Relaxed structures: AlP0.25Sb0.75/Hg0.3125Mg0.6875Se on AlP0.25Sb0.75(110)

Each layer is strained to the substrate's lattice, and an alloy is one quasirandom cell.

Bulk AlP0.25Sb0.75, strained in its (110) plane (16 Al, 4 P and 12 Sb atoms), relaxed in r2SCAN+rVV10:
32
Lattice="8.4697 0 0 0 11.978 0 0 0 8.4576" pbc="T T T"
P 2.088 4.447 1.1
Sb 6.372 4.456 1.087
Al 0.17 5.892 1.062
Al 4.053 5.862 1.085
P 2.081 10.521 1.083
Sb 6.377 10.546 1.08
Al 4.068 11.855 1.069
Al 0.159 0.006 1.193
Al 1.991 2.975 3.035
P 0.104 1.449 3.139
Sb 4.187 1.473 3.148
Sb 0.081 7.53 3.139
Sb 4.143 7.531 3.139
Al 6.348 8.949 3.146
Al 6.533 2.786 3.155
Al 2.109 9.235 3.17
Al 0.177 0.038 5.135
Sb 6.38 4.443 5.247
Sb 2.096 4.436 5.265
Al 0.029 6.029 5.288
Al 4.21 5.993 5.265
P 2.081 10.529 5.256
Sb 6.375 10.535 5.262
Al 4.051 11.892 5.273
Sb 0.076 1.448 7.415
Sb 4.15 1.456 7.423
Al 6.355 2.914 7.404
Sb 0.081 7.531 7.439
Sb 4.15 7.529 7.434
Al 6.369 8.987 7.425
Al 2.088 9.26 7.399
Al 2.104 3.115 7.562

Bulk Hg0.3125Mg0.6875Se, strained in its (110) plane (5 Hg, 11 Mg and 16 Se atoms), relaxed in r2SCAN+rVV10:
32
Lattice="8.4697 0 0 0 11.978 0 0 0 8.5047" pbc="T T T"
Se 2.121 10.413 1.007
Hg 4.252 0.029 1.073
Hg 8.45 0.002 1.068
Se 6.348 4.491 1.067
Se 2.121 4.573 1.139
Mg 4.26 5.988 1.051
Mg 8.443 5.989 1.051
Se 6.346 10.352 1.06
Se 0.003 1.602 3.193
Mg 2.138 3.018 3.186
Mg 6.351 3.042 3.2
Se 4.328 7.404 3.187
Se 8.389 7.416 3.192
Hg 2.127 8.919 3.21
Mg 6.353 8.964 3.204
Se 4.249 1.559 3.261
Se 2.118 4.588 5.221
Mg 4.26 -0.001 5.301
Se 6.351 4.506 5.321
Mg 4.257 5.996 5.324
Mg 8.447 5.996 5.327
Se 6.281 10.402 5.32
Hg 8.454 11.957 5.311
Se 2.186 10.464 5.385
Se 4.297 1.517 7.37
Se 8.409 1.58 7.439
Hg 2.136 3.082 7.427
Mg 6.327 3.066 7.442
Se 4.229 7.451 7.441
Se 8.454 7.463 7.44
Mg 2.11 8.91 7.428
Mg 6.333 8.931 7.428

A superlattice of the two layers (32 Al, 10 Hg, 22 Mg, 8 P, 24 Sb and 32 Se atoms), relaxed in r2SCAN:
128
Lattice="8.4697 0 0 0 11.978 0 0 0 33.9247" pbc="T T T"
Sb 6.386 10.64 0.928
Al 4.091 0 0.966
Sb 6.372 4.536 1.005
Al 0.101 6.026 1.008
Al 4.119 5.979 1.076
P 2.081 10.695 1.141
Al 0.135 0.128 1.164
P 2.084 4.691 1.207
Sb 4.198 1.635 3.035
Al 1.989 3.129 3.047
Sb 0.075 7.73 3.049
P 0.09 1.616 3.086
Al 6.533 2.969 3.128
Sb 4.155 7.732 3.067
Al 6.349 9.174 3.087
Al 2.113 9.44 3.182
Al 0.174 0.214 5.086
Al 4.053 0.097 5.193
Sb 6.381 4.621 5.218
Al 0.028 6.21 5.203
Al 4.216 6.173 5.189
Sb 6.374 10.714 5.235
Sb 2.1 4.617 5.251
P 2.083 10.712 5.255
Sb 0.075 1.636 7.357
Sb 4.155 1.639 7.354
Al 6.356 3.101 7.378
Sb 0.081 7.701 7.374
Sb 4.155 7.7 7.37
Al 6.37 9.162 7.399
Al 2.092 9.431 7.366
Al 2.107 3.295 7.54
Al 4.075 0.057 9.459
P 2.091 4.63 9.529
Sb 6.372 4.633 9.529
Al 4.058 6.044 9.487
Al 0.169 6.073 9.472
P 2.085 10.704 9.486
Sb 6.379 10.711 9.529
Al 0.157 0.182 9.576
P 0.106 1.629 11.512
Sb 4.185 1.648 11.549
Al 1.991 3.163 11.464
Sb 4.143 7.71 11.54
Al 6.534 2.954 11.595
Sb 0.091 7.704 11.558
Al 6.354 9.117 11.611
Al 2.113 9.416 11.56
Al 0.162 0.199 13.47
P 2.081 10.701 13.642
Al 4.072 0.06 13.652
Sb 2.094 4.641 13.695
Sb 6.385 4.645 13.677
Al 0.016 6.244 13.742
Al 4.226 6.189 13.677
Sb 6.387 10.698 13.75
Sb 0.024 1.684 15.675
Al 2.103 9.257 15.658
Sb 4.218 1.665 15.76
Al 2.122 3.207 15.924
Al 6.353 3.181 15.873
Sb 0.038 7.656 15.939
Sb 4.202 7.662 15.854
Al 6.365 9.152 15.931
Hg 8.444 0.024 17.779
Hg 4.273 0.084 17.919
Se 2.137 10.367 17.861
Se 6.346 4.36 18.012
Mg 4.231 5.909 18.015
Se 2.126 4.379 18.057
Mg 0.006 5.881 18.068
Se 6.348 10.299 18.074
Hg 2.13 8.753 19.995
Se 8.46 1.413 20.132
Mg 6.356 8.789 20.146
Mg 2.124 2.798 20.169
Mg 6.341 2.829 20.175
Se 4.328 7.229 20.186
Se 8.393 7.247 20.214
Se 4.239 1.388 20.297
Se 2.117 4.41 22.17
Hg 8.453 11.772 22.247
Se 6.354 4.331 22.272
Mg 4.254 5.809 22.317
Mg 8.453 5.807 22.329
Se 2.169 10.241 22.269
Se 6.268 10.215 22.268
Mg 4.226 11.767 22.282
Se 4.299 1.32 24.34
Se 8.414 1.372 24.408
Hg 2.135 2.886 24.373
Mg 6.338 2.861 24.381
Se 4.229 7.271 24.424
Se 8.465 7.278 24.426
Mg 2.112 8.74 24.36
Mg 6.347 8.743 24.367
Se 6.345 4.301 26.504
Mg 4.248 5.794 26.53
Mg 8.451 5.788 26.526
Se 2.115 10.204 26.481
Se 6.355 10.162 26.498
Hg 4.246 11.802 26.542
Se 2.119 4.365 26.613
Hg 8.459 11.804 26.577
Mg 6.333 2.847 28.622
Mg 6.357 8.774 28.625
Se 4.24 1.358 28.731
Se 8.45 1.395 28.729
Mg 2.123 2.798 28.654
Se 4.339 7.2 28.678
Se 8.376 7.205 28.671
Hg 2.124 8.69 28.683
Se 2.124 4.345 30.697
Se 6.343 4.294 30.749
Se 6.262 10.213 30.726
Mg 0.002 5.747 30.774
Mg 4.229 5.773 30.801
Mg 4.213 11.77 30.758
Se 2.176 10.235 30.883
Hg 8.459 11.748 30.88
Se 4.158 1.329 32.837
Mg 6.322 2.756 32.814
Mg 6.35 8.746 32.845
Se 0.078 7.327 32.858
Se 4.145 7.308 32.928
Se 0.057 1.422 33.017
Mg 2.096 8.984 33.132
Hg 2.15 3.219 33.157
